Relaxed structures: Fm-3m NaF(100) on Fm-3m PbTe(100)

10 cells of NaF(100) on 5 of PbTe(100), with [021] along [01-3]; the film is strained by +1.2% and +1.2% in the plane and −0.2% along its normal. The learned potential PET-MAD placed the film on the substrate, for up to three pairs of terminations. DFT then relaxed up to 6 Å on each side of the interface, with the rest of the substrate held and the rest of the film rigid, and the same atoms of each slab alone.

The interface (80 F, 80 Na, 35 Pb and 35 Te atoms), relaxed in r2SCAN+rVV10:
230
Lattice="4.6017 9.2034 0 -9.2034 4.6017 0 0 0 51.84" pbc="T T F"
Te -2.306 2.303 6.618
Te -6.907 6.905 6.618
Te -2.306 6.905 6.618
Te 2.296 6.905 6.618
Te -2.306 11.506 6.618
Pb -0.006 0.011 6.768
Pb -4.607 4.613 6.768
Pb -0.006 4.613 6.768
Pb -4.607 9.214 6.768
Pb -0.006 9.214 6.768
Pb -2.298 2.302 9.741
Pb -6.9 6.903 9.741
Pb -2.298 6.903 9.741
Pb 2.304 6.903 9.741
Pb -2.298 11.505 9.741
Te -4.602 4.597 9.84
Te 0 4.597 9.84
Te -4.602 9.199 9.84
Te 0 9.199 9.84
Te -4.602 13.801 9.84
Pb 0 0 13.133
Te -2.301 2.301 13.133
Pb -4.602 4.602 13.133
Pb 0 4.602 13.133
Te -6.902 6.902 13.133
Te -2.301 6.902 13.133
Te 2.301 6.902 13.133
Pb -4.602 9.203 13.133
Pb 0 9.203 13.133
Te -2.301 11.504 13.133
Te 0 0 16.387
Pb -2.301 2.301 16.387
Te -4.602 4.602 16.387
Te 0 4.602 16.387
Pb -6.902 6.902 16.387
Pb -2.301 6.902 16.387
Pb 2.301 6.902 16.387
Te -4.602 9.203 16.387
Te 0 9.203 16.387
Pb -2.301 11.504 16.387
Pb 0 0 19.641
Te -2.301 2.301 19.641
Pb -4.602 4.602 19.641
Pb 0 4.602 19.641
Te -6.902 6.902 19.641
Te -2.301 6.902 19.641
Te 2.301 6.902 19.641
Pb -4.602 9.203 19.641
Pb 0 9.203 19.641
Te -2.301 11.504 19.641
Te -4.606 4.598 22.936
Te -0.009 4.597 22.938
Pb -2.313 6.92 22.929
Pb -2.293 11.474 22.949
Te -4.598 13.802 22.938
Pb -2.324 2.282 23.016
Pb -6.882 6.92 23.004
Pb 2.301 6.892 22.991
Te -4.601 9.206 22.958
Te -0.003 9.19 22.959
Pb -4.603 4.602 26.014
Pb -0.005 4.612 25.997
Pb -4.599 13.776 25.985
Te -2.314 2.292 26.143
Te -6.897 6.906 26.132
Te -2.308 6.886 26.061
Te 2.3 6.894 26.13
Pb -4.538 9.202 26.136
Pb -0.062 9.161 26.11
Te -2.297 11.508 26.082
F -0.659 8.862 29.047
F -3.993 9.26 29.004
F -4.4 6.007 29.232
Na 0.718 6.965 29.233
Na -2.539 7.392 29.185
Na -2.102 10.713 29.195
Na -5.372 11.154 29.244
F -4.841 2.874 29.27
Na -2.963 4.202 29.287
Na -6.279 4.668 29.296
F 2.049 5.093 29.311
F -1.107 5.563 29.265
Na -5.832 7.825 29.261
F 2.503 8.412 29.341
Na 1.187 10.271 29.29
F -3.538 12.527 29.302
Na -0.279 0.563 29.409
F -1.591 2.399 29.432
Na 0.237 3.713 29.383
F -7.65 6.474 29.417
Na -4.854 2.844 31.549
Na -1.163 5.598 31.549
Na -4.393 6.047 31.532
F 0.661 6.99 31.537
F -2.548 7.459 31.475
F -5.753 7.893 31.548
Na -0.703 8.824 31.5
Na -3.944 9.275 31.503
F -2.103 10.637 31.489
F -5.311 11.104 31.543
F -0.26 0.528 31.643
Na -1.633 2.384 31.637
F 0.22 3.763 31.629
F -3.009 4.232 31.574
F -6.235 4.664 31.579
Na 2.051 5.134 31.568
Na -7.613 6.509 31.629
Na 2.503 8.36 31.586
F 1.11 10.205 31.57
Na -3.483 12.496 31.567
F -4.857 2.833 33.838
Na -3.017 4.224 33.847
Na -6.229 4.674 33.849
F 2.054 5.143 33.847
F -1.177 5.609 33.839
F -4.389 6.065 33.832
Na 0.663 6.98 33.835
Na -2.553 7.443 33.816
Na -5.766 7.902 33.84
F -0.718 8.817 33.818
F -3.927 9.278 33.818
Na 1.121 10.196 33.848
Na -2.091 10.653 33.821
Na -5.311 11.116 33.837
F -3.468 12.489 33.846
Na -0.251 0.53 33.874
F -1.638 2.379 33.876
Na 0.209 3.765 33.869
F -7.607 6.519 33.872
F 2.504 8.353 33.853
F -0.252 0.537 36.125
Na -1.633 2.378 36.125
Na -4.854 2.838 36.125
F 0.208 3.758 36.125
F -3.013 4.218 36.125
F -6.234 4.679 36.125
Na 2.049 5.139 36.125
Na -1.173 5.599 36.125
Na -4.394 6.059 36.125
Na -7.615 6.519 36.125
F 0.668 6.98 36.125
F -2.553 7.44 36.125
F -5.774 7.9 36.125
Na 2.509 8.36 36.125
Na -0.712 8.82 36.125
Na -3.934 9.28 36.125
F 1.128 10.201 36.125
F -2.093 10.661 36.125
F -5.314 11.121 36.125
Na -3.473 12.502 36.125
Na -0.252 0.537 38.394
F -1.633 2.378 38.394
F -4.854 2.838 38.394
Na 0.208 3.758 38.394
Na -3.013 4.218 38.394
Na -6.234 4.679 38.394
F 2.049 5.139 38.394
F -1.173 5.599 38.394
F -4.394 6.059 38.394
F -7.615 6.519 38.394
Na 0.668 6.98 38.394
Na -2.553 7.44 38.394
Na -5.774 7.9 38.394
F 2.509 8.36 38.394
F -0.712 8.82 38.394
F -3.934 9.28 38.394
Na 1.128 10.201 38.394
Na -2.093 10.661 38.394
Na -5.314 11.121 38.394
F -3.473 12.502 38.394
F -0.252 0.537 40.663
Na -1.633 2.378 40.663
Na -4.854 2.838 40.663
F 0.208 3.758 40.663
F -3.013 4.218 40.663
F -6.234 4.679 40.663
Na 2.049 5.139 40.663
Na -1.173 5.599 40.663
Na -4.394 6.059 40.663
Na -7.615 6.519 40.663
F 0.668 6.98 40.663
F -2.553 7.44 40.663
F -5.774 7.9 40.663
Na 2.509 8.36 40.663
Na -0.712 8.82 40.663
Na -3.934 9.28 40.663
F 1.128 10.201 40.663
F -2.093 10.661 40.663
F -5.314 11.121 40.663
Na -3.473 12.502 40.663
Na -0.246 0.54 42.948
F -1.626 2.381 42.943
F -4.847 2.841 42.943
Na 0.214 3.761 42.948
Na -3.007 4.221 42.948
Na -6.229 4.682 42.948
F 2.055 5.142 42.943
F -1.166 5.602 42.943
F -4.387 6.062 42.943
F -7.608 6.523 42.943
Na 0.674 6.982 42.948
Na -2.547 7.443 42.948
Na -5.768 7.903 42.948
F 2.515 8.363 42.943
F -0.706 8.823 42.943
F -3.927 9.284 42.943
Na 1.134 10.204 42.948
Na -2.087 10.664 42.948
Na -5.308 11.124 42.948
F -3.467 12.505 42.943
F -0.251 0.535 45.248
Na -1.633 2.375 45.215
Na -4.854 2.835 45.215
F 0.209 3.756 45.248
F -3.012 4.216 45.248
F -6.233 4.676 45.248
Na 2.049 5.136 45.215
Na -1.173 5.596 45.215
Na -4.394 6.056 45.215
Na -7.615 6.517 45.215
F 0.669 6.977 45.248
F -2.552 7.438 45.248
F -5.773 7.898 45.248
Na 2.509 8.357 45.215
Na -0.712 8.818 45.215
Na -3.934 9.278 45.215
F 1.129 10.198 45.248
F -2.092 10.659 45.248
F -5.313 11.119 45.248
Na -3.473 12.499 45.215

The strained slab of Fm-3m NaF(100) alone (80 F and 80 Na atoms), relaxed in r2SCAN+rVV10:
160
Lattice="4.6017 9.2034 0 -9.2034 4.6017 0 0 0 30.24" pbc="T T F"
F -1.635 2.373 7.14
F -4.856 2.833 7.14
F 2.047 5.134 7.14
F -1.174 5.594 7.14
F -4.395 6.054 7.14
F -7.616 6.514 7.14
F 2.507 8.355 7.139
F -0.714 8.815 7.14
F -3.935 9.275 7.14
F -3.475 12.496 7.14
Na -0.255 0.532 7.156
Na 0.206 3.754 7.157
Na -3.018 4.214 7.157
Na -6.237 4.673 7.157
Na 0.666 6.974 7.156
Na -2.554 7.435 7.157
Na -5.776 7.894 7.157
Na 1.126 10.196 7.157
Na -2.095 10.655 7.157
Na -5.315 11.116 7.157
F -0.254 0.533 9.431
Na -1.635 2.374 9.427
Na -4.856 2.834 9.428
F 0.207 3.755 9.431
F -3.015 4.215 9.431
F -6.236 4.675 9.431
Na 2.047 5.135 9.427
Na -1.174 5.595 9.427
Na -4.395 6.056 9.428
Na -7.617 6.516 9.428
F 0.667 6.976 9.431
F -2.554 7.436 9.431
F -5.775 7.896 9.431
Na 2.507 8.356 9.427
Na -0.714 8.816 9.427
Na -3.935 9.276 9.428
F 1.127 10.197 9.431
F -2.094 10.657 9.431
F -5.315 11.117 9.431
Na -3.475 12.497 9.427
Na -0.253 0.535 11.712
F -1.633 2.376 11.712
F -4.854 2.836 11.712
Na 0.207 3.756 11.712
Na -3.015 4.216 11.712
Na -6.235 4.677 11.712
F 2.048 5.137 11.711
F -1.173 5.597 11.712
F -4.394 6.057 11.712
F -7.615 6.518 11.712
Na 0.667 6.977 11.712
Na -2.554 7.437 11.712
Na -5.775 7.898 11.712
F 2.508 8.358 11.712
F -0.713 8.818 11.712
F -3.934 9.278 11.712
Na 1.128 10.198 11.712
Na -2.094 10.659 11.712
Na -5.315 11.119 11.712
F -3.474 12.5 11.712
F -0.252 0.536 13.993
Na -1.632 2.377 13.993
Na -4.853 2.837 13.993
F 0.208 3.758 13.993
F -3.013 4.218 13.993
F -6.234 4.678 13.993
Na 2.049 5.138 13.993
Na -1.172 5.598 13.993
Na -4.393 6.059 13.993
Na -7.614 6.519 13.993
F 0.669 6.979 13.993
F -2.553 7.439 13.993
F -5.774 7.899 13.993
Na 2.509 8.359 13.993
Na -0.712 8.819 13.993
Na -3.933 9.28 13.993
F 1.129 10.2 13.993
F -2.092 10.66 13.993
F -5.314 11.12 13.993
Na -3.473 12.501 13.993
Na -0.252 0.536 16.262
F -1.632 2.377 16.262
F -4.853 2.837 16.262
Na 0.208 3.758 16.262
Na -3.013 4.218 16.262
Na -6.234 4.678 16.262
F 2.049 5.138 16.262
F -1.172 5.598 16.262
F -4.393 6.059 16.262
F -7.614 6.519 16.262
Na 0.669 6.979 16.262
Na -2.553 7.439 16.262
Na -5.774 7.899 16.262
F 2.509 8.359 16.262
F -0.712 8.819 16.262
F -3.933 9.28 16.262
Na 1.129 10.2 16.262
Na -2.092 10.66 16.262
Na -5.314 11.12 16.262
F -3.473 12.501 16.262
F -0.252 0.536 18.53
Na -1.632 2.377 18.53
Na -4.853 2.837 18.53
F 0.208 3.758 18.53
F -3.013 4.218 18.53
F -6.234 4.678 18.53
Na 2.049 5.138 18.53
Na -1.172 5.598 18.53
Na -4.393 6.059 18.53
Na -7.614 6.519 18.53
F 0.669 6.979 18.53
F -2.553 7.439 18.53
F -5.774 7.899 18.53
Na 2.509 8.359 18.53
Na -0.712 8.819 18.53
Na -3.933 9.28 18.53
F 1.129 10.2 18.53
F -2.092 10.66 18.53
F -5.314 11.12 18.53
Na -3.473 12.501 18.53
Na -0.246 0.539 20.816
F -1.626 2.38 20.81
F -4.847 2.841 20.81
Na 0.214 3.761 20.816
Na -3.007 4.221 20.816
Na -6.228 4.681 20.816
F 2.056 5.141 20.81
F -1.165 5.601 20.81
F -4.387 6.062 20.81
F -7.608 6.522 20.81
Na 0.674 6.982 20.816
Na -2.547 7.442 20.816
Na -5.768 7.902 20.816
F 2.516 8.363 20.81
F -0.705 8.823 20.81
F -3.926 9.283 20.81
Na 1.134 10.203 20.816
Na -2.087 10.663 20.816
Na -5.308 11.123 20.816
F -3.466 12.504 20.81
F -0.251 0.534 23.115
Na -1.632 2.374 23.082
Na -4.853 2.835 23.082
F 0.21 3.756 23.115
F -3.012 4.216 23.115
F -6.233 4.676 23.115
Na 2.049 5.136 23.082
Na -1.172 5.596 23.082
Na -4.393 6.056 23.082
Na -7.614 6.516 23.082
F 0.67 6.977 23.115
F -2.551 7.437 23.115
F -5.773 7.897 23.115
Na 2.509 8.357 23.082
Na -0.712 8.817 23.082
Na -3.933 9.277 23.082
F 1.13 10.198 23.115
F -2.091 10.658 23.115
F -5.312 11.118 23.115
Na -3.473 12.498 23.082
